Relaxed structures from a DFT study of AlF2 adsorbed on Ir(111)

They can include metastable forms and reference structures, such as a clean host or a free molecule. Learned potentials proposed many of the starting structures, and made any amorphous part.

A slab (AlF2Ir96), relaxed in rev-vdW-DF2 with the first 64 atoms held:
99
Lattice="10.9144 0 0 -5.4572 9.4522 0 0 0 27.5" pbc="T T F"
Ir 1.364 0.788 6
Ir 4.093 0.788 6
Ir 6.822 0.788 6
Ir 9.55 0.788 6
Ir 0 3.151 6
Ir 2.729 3.151 6
Ir 5.457 3.151 6
Ir 8.186 3.151 6
Ir -1.364 5.514 6
Ir 1.364 5.514 6
Ir 4.093 5.514 6
Ir 6.822 5.514 6
Ir -2.729 7.877 6
Ir 0 7.877 6
Ir 2.729 7.877 6
Ir 5.457 7.877 6
Ir 0 0 8.228
Ir 2.729 0 8.228
Ir 5.457 0 8.228
Ir 8.186 0 8.228
Ir -1.364 2.363 8.228
Ir 1.364 2.363 8.228
Ir 4.093 2.363 8.228
Ir 6.822 2.363 8.228
Ir -2.729 4.726 8.228
Ir 0 4.726 8.228
Ir 2.729 4.726 8.228
Ir 5.457 4.726 8.228
Ir -4.093 7.089 8.228
Ir -1.364 7.089 8.228
Ir 1.364 7.089 8.228
Ir 4.093 7.089 8.228
Ir 0 1.575 10.456
Ir 2.729 1.575 10.456
Ir 5.457 1.575 10.456
Ir 8.186 1.575 10.456
Ir -1.364 3.938 10.456
Ir 1.364 3.938 10.456
Ir 4.093 3.938 10.456
Ir 6.822 3.938 10.456
Ir -2.729 6.301 10.456
Ir 0 6.301 10.456
Ir 2.729 6.301 10.456
Ir 5.457 6.301 10.456
Ir -4.093 8.665 10.456
Ir -1.364 8.665 10.456
Ir 1.364 8.665 10.456
Ir 4.093 8.665 10.456
Ir 1.364 0.788 12.684
Ir 4.093 0.788 12.684
Ir 6.822 0.788 12.684
Ir 9.55 0.788 12.684
Ir 0 3.151 12.684
Ir 2.729 3.151 12.684
Ir 5.457 3.151 12.684
Ir 8.186 3.151 12.684
Ir -1.364 5.514 12.684
Ir 1.364 5.514 12.684
Ir 4.093 5.514 12.684
Ir 6.822 5.514 12.684
Ir -2.729 7.877 12.684
Ir 0 7.877 12.684
Ir 2.729 7.877 12.684
Ir 5.457 7.877 12.684
Ir 5.464 0.002 14.896
Ir 1.366 2.359 14.901
Ir 4.097 2.36 14.902
Ir 6.831 2.353 14.916
Ir 9.548 2.352 14.916
Ir -2.724 4.724 14.898
Ir 0.007 4.729 14.902
Ir 2.733 4.733 14.906
Ir 5.46 4.728 14.902
Ir -4.09 7.09 14.899
Ir -1.357 7.09 14.899
Ir 1.376 7.089 14.894
Ir 4.094 7.089 14.891
Ir -2.725 9.448 14.907
Ir 2.733 9.44 14.928
Ir 5.456 9.451 14.895
Ir 0.028 1.573 17.079
Ir 2.738 1.571 17.084
Ir 5.452 1.574 17.08
Ir 8.195 1.605 17.107
Ir -1.347 3.944 17.081
Ir 1.377 3.932 17.082
Ir 4.105 3.933 17.083
Ir 6.831 3.945 17.081
Ir -2.715 6.296 17.079
Ir 0.009 6.297 17.083
Ir 2.742 6.283 17.084
Ir 5.471 6.297 17.084
Ir 1.338 8.647 17.125
Ir 4.144 8.643 17.127
Ir -4.08 8.658 17.084
Ir -1.353 8.657 17.083
Al 2.743 9.031 19.21
F 8.196 1.255 19.574
F 2.743 8.044 20.541

A slab (AlF2Ir96), relaxed in rev-vdW-DF2 with the first 64 atoms held:
99
Lattice="10.9144 0 0 -5.4572 9.4522 0 0 0 27.5" pbc="T T F"
Ir 1.364 0.788 6
Ir 4.093 0.788 6
Ir 6.822 0.788 6
Ir 9.55 0.788 6
Ir 0 3.151 6
Ir 2.729 3.151 6
Ir 5.457 3.151 6
Ir 8.186 3.151 6
Ir -1.364 5.514 6
Ir 1.364 5.514 6
Ir 4.093 5.514 6
Ir 6.822 5.514 6
Ir -2.729 7.877 6
Ir 0 7.877 6
Ir 2.729 7.877 6
Ir 5.457 7.877 6
Ir 0 0 8.228
Ir 2.729 0 8.228
Ir 5.457 0 8.228
Ir 8.186 0 8.228
Ir -1.364 2.363 8.228
Ir 1.364 2.363 8.228
Ir 4.093 2.363 8.228
Ir 6.822 2.363 8.228
Ir -2.729 4.726 8.228
Ir 0 4.726 8.228
Ir 2.729 4.726 8.228
Ir 5.457 4.726 8.228
Ir -4.093 7.089 8.228
Ir -1.364 7.089 8.228
Ir 1.364 7.089 8.228
Ir 4.093 7.089 8.228
Ir 0 1.575 10.456
Ir 2.729 1.575 10.456
Ir 5.457 1.575 10.456
Ir 8.186 1.575 10.456
Ir -1.364 3.938 10.456
Ir 1.364 3.938 10.456
Ir 4.093 3.938 10.456
Ir 6.822 3.938 10.456
Ir -2.729 6.301 10.456
Ir 0 6.301 10.456
Ir 2.729 6.301 10.456
Ir 5.457 6.301 10.456
Ir -4.093 8.665 10.456
Ir -1.364 8.665 10.456
Ir 1.364 8.665 10.456
Ir 4.093 8.665 10.456
Ir 1.364 0.788 12.684
Ir 4.093 0.788 12.684
Ir 6.822 0.788 12.684
Ir 9.55 0.788 12.684
Ir 0 3.151 12.684
Ir 2.729 3.151 12.684
Ir 5.457 3.151 12.684
Ir 8.186 3.151 12.684
Ir -1.364 5.514 12.684
Ir 1.364 5.514 12.684
Ir 4.093 5.514 12.684
Ir 6.822 5.514 12.684
Ir -2.729 7.877 12.684
Ir 0 7.877 12.684
Ir 2.729 7.877 12.684
Ir 5.457 7.877 12.684
Ir -1.359 2.37 14.906
Ir 1.367 2.365 14.903
Ir 4.098 2.361 14.898
Ir 6.828 2.366 14.902
Ir -2.717 4.726 14.894
Ir 0.002 4.726 14.891
Ir 2.732 4.727 14.899
Ir 5.464 4.727 14.899
Ir -4.086 7.09 14.896
Ir -1.36 7.077 14.927
Ir 1.364 7.088 14.895
Ir 4.096 7.085 14.907
Ir -5.453 9.449 14.903
Ir -2.718 9.442 14.916
Ir -0.002 9.441 14.916
Ir 2.73 9.448 14.901
Ir 0.013 1.57 17.083
Ir 2.738 1.582 17.081
Ir 5.475 1.581 17.081
Ir 8.199 1.569 17.082
Ir -1.351 3.92 17.084
Ir 1.378 3.934 17.084
Ir 4.107 3.932 17.079
Ir 6.831 3.934 17.083
Ir -2.754 6.284 17.125
Ir 0.051 6.279 17.127
Ir 2.742 6.294 17.084
Ir 5.469 6.294 17.083
Ir -4.098 8.663 17.08
Ir -1.354 8.694 17.108
Ir 1.393 8.662 17.079
Ir 4.103 8.66 17.083
Al -1.349 6.666 19.209
F -1.348 8.345 19.566
F -1.352 5.687 20.546

A slab (AlF2Ir96), relaxed in rev-vdW-DF2 with the first 64 atoms held:
99
Lattice="10.9144 0 0 -5.4572 9.4522 0 0 0 27.5" pbc="T T F"
Ir 1.364 0.788 6
Ir 4.093 0.788 6
Ir 6.822 0.788 6
Ir 9.55 0.788 6
Ir 0 3.151 6
Ir 2.729 3.151 6
Ir 5.457 3.151 6
Ir 8.186 3.151 6
Ir -1.364 5.514 6
Ir 1.364 5.514 6
Ir 4.093 5.514 6
Ir 6.822 5.514 6
Ir -2.729 7.877 6
Ir 0 7.877 6
Ir 2.729 7.877 6
Ir 5.457 7.877 6
Ir 0 0 8.228
Ir 2.729 0 8.228
Ir 5.457 0 8.228
Ir 8.186 0 8.228
Ir -1.364 2.363 8.228
Ir 1.364 2.363 8.228
Ir 4.093 2.363 8.228
Ir 6.822 2.363 8.228
Ir -2.729 4.726 8.228
Ir 0 4.726 8.228
Ir 2.729 4.726 8.228
Ir 5.457 4.726 8.228
Ir -4.093 7.089 8.228
Ir -1.364 7.089 8.228
Ir 1.364 7.089 8.228
Ir 4.093 7.089 8.228
Ir 0 1.575 10.456
Ir 2.729 1.575 10.456
Ir 5.457 1.575 10.456
Ir 8.186 1.575 10.456
Ir -1.364 3.938 10.456
Ir 1.364 3.938 10.456
Ir 4.093 3.938 10.456
Ir 6.822 3.938 10.456
Ir -2.729 6.301 10.456
Ir 0 6.301 10.456
Ir 2.729 6.301 10.456
Ir 5.457 6.301 10.456
Ir -4.093 8.665 10.456
Ir -1.364 8.665 10.456
Ir 1.364 8.665 10.456
Ir 4.093 8.665 10.456
Ir 1.364 0.788 12.684
Ir 4.093 0.788 12.684
Ir 6.822 0.788 12.684
Ir 9.55 0.788 12.684
Ir 0 3.151 12.684
Ir 2.729 3.151 12.684
Ir 5.457 3.151 12.684
Ir 8.186 3.151 12.684
Ir -1.364 5.514 12.684
Ir 1.364 5.514 12.684
Ir 4.093 5.514 12.684
Ir 6.822 5.514 12.684
Ir -2.729 7.877 12.684
Ir 0 7.877 12.684
Ir 2.729 7.877 12.684
Ir 5.457 7.877 12.684
Ir 2.735 0.002 14.896
Ir -1.363 2.359 14.901
Ir 1.368 2.36 14.903
Ir 4.103 2.353 14.916
Ir 6.819 2.352 14.916
Ir -2.722 4.729 14.902
Ir 0.004 4.733 14.906
Ir 2.731 4.728 14.903
Ir 5.462 4.724 14.898
Ir -4.086 7.09 14.899
Ir -1.353 7.089 14.894
Ir 1.365 7.089 14.891
Ir 4.096 7.09 14.899
Ir -5.454 9.448 14.908
Ir 0.004 9.44 14.928
Ir 2.728 9.451 14.895
Ir 0.009 1.571 17.084
Ir 2.723 1.574 17.08
Ir 5.467 1.605 17.107
Ir 8.213 1.573 17.079
Ir -1.352 3.932 17.082
Ir 1.376 3.933 17.083
Ir 4.102 3.945 17.08
Ir 6.838 3.944 17.081
Ir -2.72 6.297 17.083
Ir 0.013 6.283 17.084
Ir 2.742 6.297 17.084
Ir 5.47 6.296 17.079
Ir -1.391 8.647 17.125
Ir 1.415 8.643 17.127
Ir -4.082 8.657 17.083
Ir 4.105 8.658 17.084
Al 0.015 9.034 19.209
F 5.47 1.262 19.565
F 0.014 8.054 20.544

A slab (AlF2Ir96), relaxed in rev-vdW-DF2 with the first 64 atoms held:
99
Lattice="10.9144 0 0 -5.4572 9.4522 0 0 0 27.5" pbc="T T F"
Ir 1.364 0.788 6
Ir 4.093 0.788 6
Ir 6.822 0.788 6
Ir 9.55 0.788 6
Ir 0 3.151 6
Ir 2.729 3.151 6
Ir 5.457 3.151 6
Ir 8.186 3.151 6
Ir -1.364 5.514 6
Ir 1.364 5.514 6
Ir 4.093 5.514 6
Ir 6.822 5.514 6
Ir -2.729 7.877 6
Ir 0 7.877 6
Ir 2.729 7.877 6
Ir 5.457 7.877 6
Ir 0 0 8.228
Ir 2.729 0 8.228
Ir 5.457 0 8.228
Ir 8.186 0 8.228
Ir -1.364 2.363 8.228
Ir 1.364 2.363 8.228
Ir 4.093 2.363 8.228
Ir 6.822 2.363 8.228
Ir -2.729 4.726 8.228
Ir 0 4.726 8.228
Ir 2.729 4.726 8.228
Ir 5.457 4.726 8.228
Ir -4.093 7.089 8.228
Ir -1.364 7.089 8.228
Ir 1.364 7.089 8.228
Ir 4.093 7.089 8.228
Ir 0 1.575 10.456
Ir 2.729 1.575 10.456
Ir 5.457 1.575 10.456
Ir 8.186 1.575 10.456
Ir -1.364 3.938 10.456
Ir 1.364 3.938 10.456
Ir 4.093 3.938 10.456
Ir 6.822 3.938 10.456
Ir -2.729 6.301 10.456
Ir 0 6.301 10.456
Ir 2.729 6.301 10.456
Ir 5.457 6.301 10.456
Ir -4.093 8.665 10.456
Ir -1.364 8.665 10.456
Ir 1.364 8.665 10.456
Ir 4.093 8.665 10.456
Ir 1.364 0.788 12.684
Ir 4.093 0.788 12.684
Ir 6.822 0.788 12.684
Ir 9.55 0.788 12.684
Ir 0 3.151 12.684
Ir 2.729 3.151 12.684
Ir 5.457 3.151 12.684
Ir 8.186 3.151 12.684
Ir -1.364 5.514 12.684
Ir 1.364 5.514 12.684
Ir 4.093 5.514 12.684
Ir 6.822 5.514 12.684
Ir -2.729 7.877 12.684
Ir 0 7.877 12.684
Ir 2.729 7.877 12.684
Ir 5.457 7.877 12.684
Ir -1.358 2.357 14.898
Ir 1.367 2.361 14.908
Ir 4.097 2.363 14.9
Ir 6.829 2.356 14.901
Ir -2.723 4.723 14.902
Ir 0.008 4.724 14.898
Ir 2.74 4.727 14.898
Ir 5.459 4.733 14.915
Ir -1.355 7.086 14.901
Ir 1.371 7.09 14.893
Ir 4.09 7.091 14.926
Ir 6.816 7.084 14.915
Ir -2.726 9.449 14.9
Ir 0.01 9.446 14.91
Ir 2.731 9.446 14.893
Ir 5.462 9.442 14.898
Ir 0.013 1.569 17.084
Ir 2.743 1.567 17.083
Ir 5.47 1.57 17.083
Ir 8.204 1.568 17.081
Ir -1.348 3.929 17.081
Ir 1.377 3.93 17.084
Ir 4.104 3.915 17.079
Ir 6.842 3.917 17.081
Ir -2.7 6.294 17.08
Ir 0.015 6.289 17.081
Ir 2.71 6.272 17.127
Ir 5.507 6.273 17.11
Ir -4.067 8.666 17.078
Ir -1.353 8.656 17.083
Ir 1.366 8.664 17.083
Ir 4.109 8.695 17.127
Al 3.762 7.279 19.209
F 5.224 6.441 19.547
F 2.933 7.758 20.562
